Relaxed structures: amorphous Sb25Ge13Te42Se20

A learned potential made each cell by melting and quenching, and DFT then relaxed it at 0 K.

A cell of the glass, with its volume free (Ge13Sb24Se20Te41), relaxed in r2SCAN+rVV10:
98
Lattice="14.8249 0 0 0 14.8249 0 0 0 14.8249" pbc="T T T"
Ge 1.508 9.807 0.142
Te 7.62 6.029 0.478
Te 11.774 5.34 0.67
Te 10.445 9.549 0.849
Te 4.062 3.929 1.196
Sb 4.966 8.621 1.254
Te 7.54 13.239 1.382
Se 1.148 13.708 1.373
Sb 4.655 1.254 1.492
Te 0.902 5.511 1.529
Te 12.043 12.932 1.452
Sb 13.55 7.354 1.596
Te 9.79 2.199 1.799
Te 4.036 11.29 1.831
Sb 9.78 6.998 1.999
Sb 13.996 3.444 2.432
Ge 14.332 12.557 2.724
Ge 2.48 0.287 2.853
Se 7.472 9.031 3.35
Te 0.307 10.088 3.347
Sb 8.48 0.318 3.407
Te 3.592 7.668 3.593
Ge 3.71 4.055 3.926
Te 1.298 2.335 4.127
Te 5.454 1.906 4.196
Ge 2.843 10.431 4.197
Sb 12.304 0.772 4.281
Te 11.39 9.688 4.304
Se 10.512 13.721 4.359
Te 10.05 5.013 4.538
Se 6.744 5.412 4.474
Te 12.871 4.889 4.801
Sb 5.774 13.186 4.765
Te 2.95 13.587 5.014
Te 14.256 13.729 5.055
Sb 6.052 7.795 5.23
Sb 8.579 10.546 5.217
Te 9.313 2.567 5.771
Ge 11.059 7.34 6.172
Se 5.823 11.057 6.21
Sb 13.064 10.778 6.299
Ge 6.5 4 6.57
Sb 11.99 2.072 6.907
Te 6.852 14.774 6.87
Te 8.589 8.41 7.046
Se 4.033 4.089 7.149
Se 2.908 7.902 7.074
Te 13.833 8.166 7.268
Te 0.504 4.535 7.592
Se 14.597 0.868 7.68
Se 10.935 11.184 7.793
Se 2.145 11.674 7.911
Ge 2.772 5.79 8.202
Te 10.268 0.232 8.261
Se 7.724 5.292 8.349
Te 10.982 5.402 8.542
Te 3.687 0.726 8.558
Te 6.508 12.703 8.719
Ge 14.147 13.483 8.77
Sb 2.415 9.333 9.237
Sb 7.812 2.897 9.403
Ge 13.46 5.116 9.366
Ge 12.783 8.416 9.629
Sb 1.075 2.005 9.673
Se 4.932 9.805 9.685
Sb 3.328 13.016 9.78
Sb 10.103 7.966 9.99
Ge 11.518 11.718 10.019
Te 11.919 14.305 10.388
Se 5.565 3.552 10.623
Te 13.842 10.618 10.624
Te 2.973 6.351 10.728
Se 14.152 6.864 10.829
Te 13.35 3.009 10.942
Te 7.145 14.367 10.924
Te 0.75 14.155 10.979
Sb 4.831 1.151 11.199
Se 6.985 7.153 11.44
Te 9.587 10.726 11.404
Sb 4.892 8.594 12
Sb 8.387 3.829 12.137
Te 2.553 3.782 12.341
Te 10.763 6.639 12.409
Se 2.224 10.921 12.716
Se 10.574 2.442 12.827
Sb 14.719 4.284 13.257
Sb 12.136 9.723 13.302
Sb 8.466 7.999 13.44
Se 7.025 2 13.547
Te 6.358 10.601 13.55
Te 2.472 1.1 13.661
Sb 4.075 12.241 13.832
Te 13.284 12.305 13.883
Se 14.369 8.273 14.086
Te 9.403 13.487 14.202
Ge 9.179 1.25 14.297
Te 14.72 1.744 14.593
Se 2.938 7.772 14.664

A cell of the glass, with its volume free (Ge13Sb26Se20Te43), relaxed in r2SCAN+rVV10:
102
Lattice="15.0379 0 0 0 15.0379 0 0 0 15.0379" pbc="T T T"
Te 3.5 6.25 0.035
Sb 10.656 6.457 0.744
Sb 3.451 9.041 0.661
Sb 7.852 9.78 0.979
Te 11.405 10.71 1.119
Te 3.596 12.374 1.102
Se 4.596 2.877 1.236
Te 13.57 14.172 1.241
Te 10.242 1.789 1.289
Te 14.428 3.431 1.302
Te 6.007 0.714 1.581
Sb 10.327 13.404 1.677
Sb 5.814 6.082 1.818
Ge 11.796 3.957 1.879
Te 14.124 7.568 2.053
Te 2.054 0.263 2.533
Te 7.561 12.838 2.509
Sb 7.917 2.736 2.771
Te 5.936 8.76 2.821
Te 8.951 5.679 2.972
Ge 1.994 7.092 3.241
Te 9.909 9.433 3.17
Sb 14.584 10.01 3.315
Sb 3.083 2.9 3.565
Sb 14.659 0.788 3.914
Te 4.309 5.813 4.256
Se 11.051 13.115 4.297
Te 12.343 3.724 4.524
Te 2.189 9.58 4.59
Sb 8.959 11.748 4.709
Sb 13.149 6.642 4.867
Te 4.066 13.7 4.926
Se 9.01 1.796 4.954
Te 14.997 13.196 5.042
Te 5.439 2.571 5.165
Te 0.782 5.757 5.228
Sb 9.715 4.234 5.568
Se 13.522 9.447 5.66
Te 1.222 1.979 6.079
Ge 5.479 0.227 6.416
Te 9.954 7.603 6.595
Te 11.919 0.623 6.754
Se 7.746 14.484 6.871
Sb 0.764 8.638 6.989
Sb 2.057 14.44 6.954
Sb 7.178 7.96 7.193
Te 5.164 11.244 7.197
Sb 13.184 13.173 7.272
Se 13.352 6.093 7.609
Te 6.694 5.245 7.712
Se 3.772 7.969 7.892
Se 9.331 11.311 8.015
Te 1.346 11.228 8.148
Ge 7.225 12.496 8.084
Ge 11.126 6.065 8.342
Te 10.251 3.59 8.439
Te 4.232 0.474 8.68
Se 2.624 4.381 8.998
Ge 4.48 5.905 8.978
Te 14.745 14.499 9.225
Sb 12.601 1.435 9.349
Sb 4.843 9.706 9.601
Se 14.241 3.52 9.674
Se 7.149 8.503 9.743
Se 13.018 10.092 9.889
Te 0.376 7.566 10.32
Ge 9.352 11.834 10.34
Ge 6.84 0.839 10.369
Se 6.137 3.314 10.399
Se 10.69 7.137 10.401
Se 10.977 13.549 10.431
Se 7.101 12.648 10.508
Sb 0.211 11.285 10.728
Ge 2.017 5.667 10.967
Te 2.117 1.078 11.539
Te 9.389 1.632 11.507
Ge 1.974 9.354 11.507
Te 4.493 6.398 11.602
Ge 0.107 2.687 11.707
Sb 8.544 4.35 11.726
Sb 12.668 6.148 11.783
Se 9.616 10.112 11.922
Ge 12.007 10.054 12.03
Te 3.217 12.668 11.966
Se 5.643 0.552 12.645
Sb 4.705 3.163 12.566
Se 13.384 1.515 12.859
Sb 11.182 14.152 12.963
Te 0.839 4.714 13.163
Se 12.557 8.193 13.424
Te 10.95 4.517 13.6
Te 12.927 11.941 13.599
Te 5.53 9.547 13.761
Sb 5.291 12.365 13.865
Te 8.699 13.233 13.894
Sb 7.858 1.118 14.132
Te 7.015 4.064 14.119
Te 1.062 9.555 14.114
Sb 1.473 12.556 14.223
Te 1.976 0.781 14.529
Te 8.326 7.457 14.471
Ge 14.441 1.195 14.981

A cell of the glass, with its volume free (Ge13Sb24Se20Te41), relaxed in r2SCAN+rVV10:
98
Lattice="14.8383 0 0 0 14.8383 0 0 0 14.8383" pbc="T T T"
Sb 2.057 13.632 0.013
Te 3.008 6.558 0.206
Sb 14.369 9.1 0.35
Se 9.684 11.663 0.323
Ge 3.668 8.978 0.868
Te 10.954 3.16 1.048
Te 7.41 5.91 0.983
Sb 8.01 9.735 1.06
Sb 7.524 2.936 1.171
Te 5.062 12.661 1.228
Te 8.228 14.678 1.322
Se 1.676 10.231 1.391
Te 12.484 14.1 1.421
Te 4.82 2.491 1.719
Sb 13.741 2.876 1.749
Se 14.253 5.428 1.8
Te 1.811 0.595 2.359
Sb 11.346 11.298 2.402
Te 9.99 8.659 2.766
Sb 10.461 0.432 2.96
Te 5.067 8.623 3.019
Sb 6.48 11.114 3.13
Se 10.113 4.524 3.193
Te 2.442 4.627 3.458
Sb 4.07 14.204 3.528
Sb 13.397 6.539 4.041
Sb 0.378 13.012 4.056
Se 13.248 2.406 4.253
Te 9.726 12.694 4.254
Se 2.771 12.112 4.505
Ge 11.946 4.368 4.69
Te 6.641 3.617 4.903
Te 13.681 10.524 4.877
Ge 0.781 5.654 5.19
Ge 4.04 3.735 5.306
Te 7.582 6.344 5.253
Te 2.119 7.806 5.791
Te 9.278 8.94 5.796
Te 3.556 1.313 6.126
Te 11.089 0.215 6.474
Te 0.137 14.323 6.568
Se 12.212 11.267 6.83
Se 0.316 4.082 6.932
Te 5.12 9.677 6.859
Se 13.039 7.571 7
Te 10.697 4.5 7.054
Te 6.937 14.192 7.373
Ge 0.391 8.344 7.628
Te 3.975 4.905 7.668
Sb 7.631 10.68 7.692
Ge 14.061 12.293 7.898
Sb 5.928 2.828 8
Sb 6.516 6.741 7.96
Ge 11.247 2.157 8.2
Se 0.958 10.626 8.215
Te 3.432 13.258 8.341
Ge 9.364 14.356 8.28
Sb 13.542 5.396 8.493
Te 8.987 8.382 8.624
Sb 2.364 0.983 9.092
Se 9.962 12.234 9.249
Te 7.626 4.603 9.465
Sb 4.098 10.121 9.511
Te 13.467 2.196 9.613
Se 9.526 1.428 9.727
Te 0.938 6.937 9.73
Sb 5.708 13.807 9.931
Se 4.542 1.821 10.22
Se 6.361 11.135 10.339
Te 13.852 13.18 10.324
Te 12.206 9.253 10.413
Te 4.408 7.417 10.553
Se 10.897 4.892 11.008
Sb 14.819 10.576 11.232
Te 1.585 3.586 11.521
Sb 10.715 13.113 11.58
Ge 1.816 14.571 11.631
Ge 12.234 3.07 11.808
Sb 13.143 6.903 11.956
Te 8.404 8.083 12.108
Te 2.513 12.043 12.137
Se 8.247 13.692 12.359
Ge 5.857 7.883 12.636
Se 4.994 4.192 12.79
Sb 10.962 10.372 12.822
Se 0.503 8.074 13.052
Te 14.291 4.105 13.189
Te 4.019 0.338 13.292
Sb 9.437 5.676 13.31
Se 7.675 2.534 13.37
Se 0.267 0.155 13.473
Te 11.685 1.066 13.585
Ge 9.003 0.616 13.769
Te 5.054 10.118 13.755
Te 13.511 11.488 13.762
Sb 3.124 2.92 14.122
Ge 5.381 6.051 14.204
Te 11.606 7.207 14.381

A cell of the glass, with its volume free (Ge13Sb26Se20Te43), relaxed in r2SCAN+rVV10:
102
Lattice="15.0841 0 0 0 15.0841 0 0 0 15.0841" pbc="T T T"
Sb 8.21 4.513 0.012
Se 1.824 4.388 0.174
Te 4.419 7.433 0.186
Te 5.841 11.868 0.164
Se 5.002 0.82 0.581
Ge 11.312 11.003 0.588
Sb 15.03 13.244 0.943
Te 10.917 5.888 0.995
Se 13.106 0.316 1.106
Sb 4.574 4.743 1.168
Te 1.267 10.491 1.403
Te 8.823 1.981 1.655
Ge 5.073 13.802 1.699
Se 10.228 12.754 1.795
Te 14.781 7.052 2.044
Se 12.266 9.371 1.995
Sb 11.248 3.368 2.414
Ge 0.991 4.853 2.458
Te 7.136 5.557 2.487
Se 8.377 9.202 2.463
Ge 12.072 13.967 2.707
Te 2.82 13.883 3.044
Sb 10.453 7.788 3.103
Se 13.925 12.561 3.213
Te 4.876 9.962 3.315
Te 14.964 2.797 3.365
Ge 2.68 11.315 3.446
Te 7.021 13.96 3.451
Se 4.832 2.302 3.701
Te 3.082 5.972 3.697
Sb 7.588 3.226 4.127
Se 10.979 0.226 4.306
Te 13.587 7.028 4.59
Ge 6.398 11.632 4.633
Sb 8.914 10.716 4.735
Te 10.274 4.412 4.821
Ge 4.902 0.2 5.262
Sb 6.062 7.46 5.299
Se 1.542 10.963 5.517
Sb 3.858 3.782 5.674
Te 12.472 11.382 5.946
Sb 0.983 7.499 6.015
Sb 13.515 4.133 6.185
Te 2.439 1.197 6.325
Te 6.588 4.942 6.466
Te 8.426 8.519 6.494
Sb 11.328 14.079 6.638
Se 5.243 12.18 6.662
Te 14.159 15.031 6.704
Te 6.974 1.07 6.889
Ge 3.431 10.67 7.02
Te 11.953 6.278 7.431
Te 4.117 8.106 7.389
Te 8.747 12.558 7.403
Te 0.852 5.006 7.456
Te 10.465 1.851 7.647
Te 15.054 9.037 8.202
Sb 10.838 10.837 8.175
Sb 13.17 2.14 8.444
Sb 14.37 12.783 8.494
Se 4.175 3.763 8.942
Ge 5.748 1.941 9.006
Sb 2.329 1.842 9.05
Se 2.808 11.497 9.119
Sb 6.531 9.367 9.322
Sb 13.786 6.887 9.512
Se 6.953 6.836 9.636
Se 12.009 12.774 9.609
Se 4.248 0.222 9.768
Sb 9.581 7.481 9.893
Ge 2.579 9.147 10.149
Te 9.57 1.017 10.334
Te 7.652 2.991 10.454
Se 8.817 9.836 10.609
Te 11.951 4.063 10.749
Se 12.26 8.668 10.777
Te 0.123 14.226 10.832
Sb 12.845 0.505 11.549
Sb 14.596 4.359 11.494
Se 2.459 6.289 11.715
Te 4.969 9.581 11.798
Te 0.781 10.035 11.981
Se 6.322 14.655 12.223
Te 9.856 6.026 12.389
Te 9.46 12.808 12.414
Te 2.781 1.825 12.575
Sb 5.204 6.689 12.599
Ge 11.827 7.932 13.117
Te 2.5 13.261 13.285
Te 9.595 1.331 13.467
Sb 1.327 7.684 13.508
Ge 4.399 15.043 13.488
Te 13.935 2.348 13.556
Te 13.901 6.102 13.605
Te 5.732 3.755 13.78
Te 9.581 10.335 13.824
Sb 11.555 14.301 13.934
Te 7.854 7.343 14.018
Ge 7.86 14.302 14.131
Te 13.395 11.665 14.2
Sb 3.345 10.791 14.276
Sb 1.333 1.816 14.991

A cell of the glass, with its volume free (Ge13Sb24Se20Te41), relaxed in r2SCAN+rVV10:
98
Lattice="14.903 0 0 0 14.903 0 0 0 14.903" pbc="T T T"
Sb 8.256 13.299 0.34
Te 2.936 4.012 0.55
Ge 13.26 12.136 0.473
Se 8.296 8.098 0.648
Se 0.17 13.773 0.614
Sb 3.403 0.979 0.738
Te 11.887 8.26 0.747
Te 6.237 1.394 0.917
Te 11.849 4.11 0.883
Ge 1.997 8.128 1.159
Te 3.854 12.84 1.259
Te 11.072 0.054 1.492
Te 0.416 10.35 1.651
Te 0.216 6.206 1.878
Sb 4.375 6.806 2.036
Ge 10.321 10.27 2.016
Te 0.413 2.223 2.242
Te 5.806 9.248 2.292
Ge 9.859 6.978 2.366
Se 8.014 12.191 2.665
Sb 12.506 2.282 2.944
Sb 13.613 8.438 2.909
Sb 14.721 14.52 3.076
Te 6.008 4.524 3.185
Sb 5.774 14.788 3.364
Te 12.265 11.659 3.549
Te 9.362 2.884 3.585
Te 3.638 10.136 3.873
Se 9.697 8.905 3.974
Ge 9.779 13.354 4.021
Se 3.947 1.64 4.168
Ge 1.577 5.316 4.224
Te 7.468 6.661 4.206
Te 2.087 13.234 4.215
Te 3.377 7.41 4.807
Te 8.021 0.843 4.975
Ge 9.175 4.932 5.27
Se 11.24 6.153 5.255
Sb 13.103 4.277 5.395
Se 14.799 6.175 5.838
Sb 5.62 3.063 5.86
Te 0.165 9.896 5.93
Te 11.711 0.017 5.985
Sb 11.937 10.054 5.959
Te 9.188 11.635 6.165
Sb 0.001 12.738 6.297
Te 0.449 1.881 6.414
Te 5.732 13.411 6.442
Sb 3.087 0.013 6.587
Te 3.764 4.939 6.915
Sb 6.258 6.672 7.459
Te 8.109 4.352 7.565
Ge 13.187 1.349 7.672
Te 11.965 3.683 7.907
Se 12.666 11.622 7.99
Sb 10.555 13.32 8.01
Te 4.828 9.624 8.133
Te 8.826 8.259 8.428
Te 1.812 12.998 8.396
Se 8.587 0.753 8.469
Te 4.594 1.939 8.552
Ge 6.244 14.835 8.588
Se 12.886 8.02 8.719
Te 1.876 7.446 8.865
Sb 0.047 9.629 8.904
Ge 7.244 10.593 9.04
Sb 14.32 5.89 9.269
Se 13.068 14.834 9.631
Se 5.934 6.017 10.025
Te 5.621 13.137 10.42
Se 0.1 2.775 10.598
Ge 7.758 7.452 10.645
Ge 9.121 1.366 10.735
Sb 4.098 8.635 10.697
Se 10.908 3.015 10.899
Ge 12.949 1.751 11.166
Se 2.803 10.887 11.164
Se 2.655 4.93 11.481
Te 6.822 9.679 11.642
Sb 10.756 12.277 11.607
Te 7.16 2.603 11.797
Te 13.664 6.236 12.017
Se 9.38 6.445 12.035
Te 13.734 9.736 12.089
Se 9.562 14.479 12.296
Te 13.533 12.54 12.544
Sb 5.991 14.805 12.745
Te 3.272 0.603 12.828
Sb 0.551 4.15 12.797
Sb 4.462 4.11 13.159
Sb 1.423 10.338 13.28
Se 13.088 1.024 13.397
Se 2.117 7.899 13.623
Te 5.475 6.735 13.772
Te 9.737 11.105 13.916
Sb 10.777 1.919 14.271
Sb 8.11 5.86 14.257
Te 5.777 12.056 14.348

A cell of the glass, with its volume free (Ge13Sb26Se20Te43), relaxed in r2SCAN+rVV10:
102
Lattice="15.074 0 0 0 15.074 0 0 0 15.074" pbc="T T T"
Sb 1.355 6.692 0.172
Ge 13.008 7.885 0.35
Se 5.206 10.682 0.401
Te 8.853 9.8 0.465
Sb 9.321 6.885 0.63
Te 8.498 13.548 0.797
Te 14.112 5.206 0.929
Te 4.772 14.641 0.88
Ge 0.854 9.787 1.51
Te 10.793 1.883 1.598
Sb 8.079 1.024 2.042
Se 3.506 4.572 2.007
Te 1.679 12.331 1.958
Te 14.853 2.165 2.093
Ge 11.015 9.917 2.182
Ge 3.834 10.936 2.373
Se 10.897 6.718 2.641
Te 6.618 7.191 2.6
Se 2.822 8.804 2.801
Te 11.08 12.652 2.782
Ge 5.826 4.534 3.089
Te 13.932 9.268 3.371
Sb 14.54 14.722 3.366
Te 14.622 5.869 3.552
Te 5.817 11.534 3.927
Sb 2.385 5.051 4.283
Te 9.316 9.928 4.303
Te 2.07 15.068 4.389
Sb 8.976 7.135 4.573
Te 13.06 11.756 4.594
Te 5.488 1.079 4.998
Te 12.853 1.139 5.098
Sb 5.362 8.057 5.216
Sb 1.192 8.715 5.402
Te 9.157 14.375 5.372
Te 1.65 2.471 5.621
Te 8.646 3.595 5.556
Te 5.14 5.175 5.731
Se 1.826 11.27 5.81
Ge 11.593 9.708 5.946
Sb 4.924 13.091 6.091
Ge 7.735 1.271 6.39
Te 11.383 6.622 6.469
Se 7.352 8.346 6.726
Sb 11.215 3.766 6.792
Se 0.582 5.437 6.795
Te 7.633 12.634 6.877
Se 3.165 8.227 7.348
Sb 4.186 2.005 7.437
Te 14.311 9.246 7.462
Ge 12.95 0.271 7.577
Se 10.57 11.032 7.845
Te 14.219 13.134 7.999
Se 2.803 14.972 8.174
Ge 2.556 5.795 8.286
Sb 2.198 10.531 8.325
Sb 13.861 6.633 8.429
Sb 8.346 5.356 8.647
Te 5 11.292 8.574
Te 6.84 1.115 8.836
Te 14.158 2.234 8.827
Te 10.68 14.957 8.881
Sb 9.913 8.793 9.05
Se 10.288 3.671 9.193
Te 5.333 6.845 9.732
Te 6.101 4.124 9.809
Sb 12.174 12.591 9.949
Ge 1.199 0.748 10.078
Te 2.518 3.209 10.135
Te 1.103 7.059 10.248
Sb 4.497 13.654 10.228
Te 12.329 8.421 10.742
Se 8.126 9.888 10.701
Te 14.324 10.457 10.879
Se 9.135 6.294 11.033
Te 1.97 12.762 11.032
Sb 12.074 1.508 11.068
Ge 7.233 7.717 11.285
Sb 0.552 4.605 11.572
Te 13.419 14.261 11.965
Te 3.251 9.594 12.263
Se 9.709 12.419 12.34
Se 4.58 1.175 12.35
Se 5.74 12.433 12.427
Se 9.695 0.897 12.653
Sb 10.558 9.992 13.167
Te 2.648 5.031 13.383
Te 1.267 0.494 13.469
Se 13.014 2.847 13.512
Se 14.733 7.794 13.473
Ge 0.138 10.288 13.505
Ge 3.449 12.037 13.471
Te 6.572 7.067 13.717
Sb 6.407 14.771 13.654
Se 11.265 7.044 13.901
Sb 10.831 13.986 14.056
Sb 10.04 3.017 14.238
Sb 3.47 1.801 14.646
Sb 4.268 8.402 14.585
Te 12.778 10.997 14.664
Sb 13.918 0.837 14.89
Te 7.202 2.737 15.066
